Relaxed structures: Fm-3m Li2Se(110) on Cc Cu2GeS3(010)

3 cells of Li2Se(110) on 2 of Cu2GeS3(010), with [1-1-2] along [101]; the film is strained by +2.1% and +1.2% in the plane and −0.6% along its normal. The learned potential PET-MAD placed the film on the substrate, for up to three pairs of terminations. DFT then relaxed up to 6 Å on each side of the interface, with the rest of the substrate held and the rest of the film rigid, and the same atoms of each slab alone.

The interface (32 Cu, 16 Ge, 54 Li, 48 S and 27 Se atoms), relaxed in r2SCAN+rVV10:
177
Lattice="-4.3048 6.0674 0 -8.4963 -6.0674 0 0 0 53.76" pbc="T T F"
S -10.55 -0.777 7.087
S -4.15 -0.777 7.087
S -8.415 -3.732 7.18
S -6.32 2.336 7.18
Ge -10.279 -2.809 7.768
Ge -8.184 3.259 7.768
Cu -12.375 0.239 7.874
Cu -5.974 0.239 7.874
Cu -9.631 -0.06 9.078
Cu -3.231 -0.06 9.078
S -9.548 2.242 9.135
S -3.148 2.242 9.135
Cu -7.413 -3.082 9.158
S -7.436 -0.78 9.228
Cu -5.318 2.985 9.158
S -5.34 5.287 9.228
Cu -10.644 -3.025 11.038
Cu -4.243 -3.025 11.038
S -10.6 -0.742 11.037
S -4.199 -0.742 11.037
Ge -6.319 -0.128 11.007
Ge -4.224 5.94 11.007
S -8.486 -3.848 11.054
S -6.39 2.219 11.054
S -7.449 -0.81 12.905
Cu -9.601 -0.001 12.933
Cu -3.2 -0.001 12.933
S -9.55 2.277 12.926
S -3.15 2.277 12.926
S -5.353 5.258 12.905
Ge -7.357 -3.15 12.959
Ge -5.261 2.917 12.959
S -8.473 -3.805 14.745
S -6.377 2.263 14.745
Cu -10.616 -3.036 14.799
S -10.626 -0.771 14.807
S -4.225 -0.771 14.807
Cu -12.768 -0.002 14.753
Cu -6.367 -0.002 14.753
Cu -8.52 3.032 14.799
Cu -7.448 -3.034 16.619
S -7.398 -0.757 16.626
Ge -9.51 -0.117 16.593
Ge -3.109 -0.117 16.593
S -9.601 2.224 16.648
S -3.2 2.224 16.648
Cu -5.352 3.033 16.619
S -5.302 5.311 16.626
S -8.446 -3.791 18.511
Ge -10.557 -3.15 18.544
S -10.649 -0.81 18.489
S -4.248 -0.81 18.489
Cu -6.4 -0.001 18.518
Cu 0 -0.001 18.518
S -6.35 2.277 18.511
Ge -8.462 2.917 18.544
Cu -9.568 -0.002 20.338
Cu -3.167 -0.002 20.338
S -9.578 2.263 20.331
S -3.177 2.263 20.331
Cu -7.415 -3.036 20.384
S -7.425 -0.771 20.392
Cu -5.32 3.032 20.384
S -5.329 5.297 20.392
S -8.496 -3.843 22.233
Cu -4.248 -3.034 22.204
S -10.598 -0.757 22.211
S -4.197 -0.757 22.211
Ge -12.71 -0.117 22.178
Ge -6.309 -0.117 22.178
S -6.401 2.224 22.233
Cu -2.152 3.033 22.204
S -7.523 -0.833 23.998
Cu -3.111 0.046 24.044
Ge -7.367 -3.171 24.123
S -9.564 2.247 24.106
S -3.121 2.311 24.132
Ge -5.246 2.937 24.1
S -5.294 5.283 24.099
Cu -9.682 -0.034 24.202
Cu -6.282 0.07 25.628
S -4.226 -0.816 25.82
S -6.432 2.295 25.848
S -8.465 -3.826 25.938
Cu -12.692 -0.048 26.018
Cu -4.343 -3.075 26.069
Cu -2.158 3.002 26.094
S -10.535 -0.8 26.195
Cu -6.804 -2.952 27.165
Cu -5.008 3.27 27.277
S -7.046 -0.724 27.572
Ge -3.328 -0.012 27.66
S -1.228 -0.682 27.76
Ge -9.158 -0.112 27.838
S -3.188 2.229 27.992
S -9.352 2.136 28.115
Li -6.365 -2.211 29.736
Li -6.551 0.627 29.722
Se -4.192 -0.715 29.867
Li -10.983 -2.389 30.048
Li -1.665 0.794 29.962
Li -6.08 4.041 29.953
Se -8.911 -0.839 30.2
Li -10.803 0.845 30.189
Se -4.111 5.383 30.6
Se -6.405 2.252 31.936
Li -4.173 -2.291 32.046
Li -4.219 0.83 31.982
Se -6.361 -3.612 32.104
Li -8.596 0.864 32.119
Li -8.578 -2.349 32.209
Se -2.129 2.242 32.175
Li -4.245 3.763 32.344
Li -8.468 -5.223 32.394
Se -4.247 -0.729 34.148
Li -6.377 0.796 34.14
Li -10.642 -2.229 34.249
Li -6.361 -2.195 34.213
Se -8.521 -0.701 34.199
Li -10.646 0.794 34.234
Li -2.15 0.752 34.247
Li -6.434 3.824 34.199
Se -4.295 5.327 34.362
Li -8.491 -5.274 36.322
Se -6.367 -3.76 36.322
Li -8.509 -2.246 36.322
Li -4.242 -2.246 36.322
Li -8.529 0.794 36.322
Li -4.262 0.794 36.322
Se -6.404 2.307 36.322
Se -2.137 2.308 36.322
Li -4.279 3.821 36.322
Li -10.644 -2.24 38.415
Li -6.377 -2.24 38.415
Se -8.519 -0.726 38.415
Se -4.252 -0.726 38.415
Li -10.661 0.788 38.415
Li -6.394 0.788 38.415
Li -2.127 0.788 38.415
Li -6.414 3.827 38.415
Se -4.29 5.341 38.415
Li -8.491 -5.274 40.508
Se -6.367 -3.76 40.508
Li -8.509 -2.246 40.508
Li -4.242 -2.246 40.508
Li -8.529 0.794 40.508
Li -4.262 0.794 40.508
Se -6.404 2.307 40.508
Se -2.137 2.308 40.508
Li -4.279 3.821 40.508
Li -10.642 -2.233 42.588
Li -6.375 -2.233 42.588
Se -8.518 -0.726 42.571
Se -4.251 -0.726 42.571
Li -10.66 0.783 42.587
Li -6.393 0.783 42.587
Li -2.126 0.783 42.587
Li -6.412 3.835 42.588
Se -4.288 5.341 42.571
Li -8.489 -5.29 44.67
Se -6.364 -3.76 44.715
Li -8.508 -2.229 44.668
Li -4.241 -2.229 44.668
Li -8.527 0.778 44.67
Li -4.26 0.778 44.67
Se -6.401 2.308 44.715
Se -2.134 2.308 44.715
Li -4.279 3.838 44.668
Li -10.644 -2.061 46.628
Li -6.377 -2.061 46.628
Li -10.652 0.608 46.623
Li -6.385 0.608 46.623
Li -2.118 0.608 46.623
Li -6.415 4.006 46.628
Se -8.513 -0.727 46.726
Se -4.246 -0.727 46.726
Se -4.284 5.341 46.726

The strained slab of Fm-3m Li2Se(110) alone (54 Li and 27 Se atoms), relaxed in r2SCAN+rVV10:
81
Lattice="-4.3048 6.0674 0 -8.4963 -6.0674 0 0 0 30.24" pbc="T T F"
Se -8.511 -0.731 6.811
Se -4.243 -0.73 6.809
Se -4.281 5.338 6.809
Li -10.641 -2.07 6.9
Li -6.374 -2.064 6.911
Li -10.649 0.603 6.92
Li -6.381 0.606 6.912
Li -2.115 0.606 6.913
Li -6.413 4 6.907
Se -6.362 -3.763 8.822
Se -6.399 2.304 8.82
Se -2.133 2.306 8.819
Li -8.486 -5.292 8.865
Li -8.509 -2.235 8.864
Li -4.238 -2.236 8.864
Li -8.52 0.777 8.864
Li -4.254 0.777 8.863
Li -4.275 3.835 8.866
Li -10.641 -2.235 10.949
Li -6.373 -2.235 10.948
Li -2.124 0.778 10.95
Li -6.412 3.832 10.948
Se -8.515 -0.729 10.966
Se -4.248 -0.729 10.965
Li -10.656 0.778 10.95
Li -6.39 0.776 10.951
Se -4.286 5.338 10.965
Li -8.489 -5.277 13.027
Se -6.365 -3.763 13.028
Li -8.507 -2.249 13.027
Li -4.24 -2.249 13.027
Li -8.527 0.79 13.027
Li -4.26 0.79 13.027
Se -6.402 2.304 13.028
Se -2.135 2.304 13.028
Li -4.278 3.818 13.027
Li -10.642 -2.243 15.12
Li -6.375 -2.243 15.12
Se -8.517 -0.73 15.12
Se -4.25 -0.73 15.12
Li -10.659 0.784 15.12
Li -6.392 0.784 15.12
Li -2.125 0.784 15.12
Li -6.412 3.824 15.12
Se -4.288 5.338 15.12
Li -8.489 -5.277 17.213
Se -6.365 -3.763 17.213
Li -8.507 -2.249 17.213
Li -4.24 -2.249 17.213
Li -8.527 0.79 17.213
Li -4.26 0.79 17.213
Se -6.402 2.304 17.213
Se -2.135 2.304 17.213
Li -4.278 3.818 17.213
Li -10.64 -2.236 19.293
Li -6.373 -2.236 19.293
Se -8.516 -0.73 19.276
Se -4.249 -0.73 19.276
Li -10.658 0.779 19.293
Li -6.391 0.779 19.293
Li -2.124 0.779 19.293
Li -6.411 3.831 19.293
Se -4.286 5.338 19.276
Li -8.487 -5.293 21.376
Se -6.362 -3.763 21.42
Li -8.506 -2.233 21.374
Li -4.239 -2.233 21.374
Li -8.525 0.775 21.376
Li -4.258 0.775 21.376
Se -6.399 2.304 21.42
Se -2.132 2.304 21.42
Li -4.277 3.835 21.374
Li -10.642 -2.064 23.333
Li -6.375 -2.064 23.333
Li -10.65 0.605 23.328
Li -6.383 0.605 23.328
Li -2.116 0.605 23.328
Li -6.413 4.003 23.333
Se -8.511 -0.73 23.431
Se -4.244 -0.73 23.431
Se -4.282 5.337 23.431
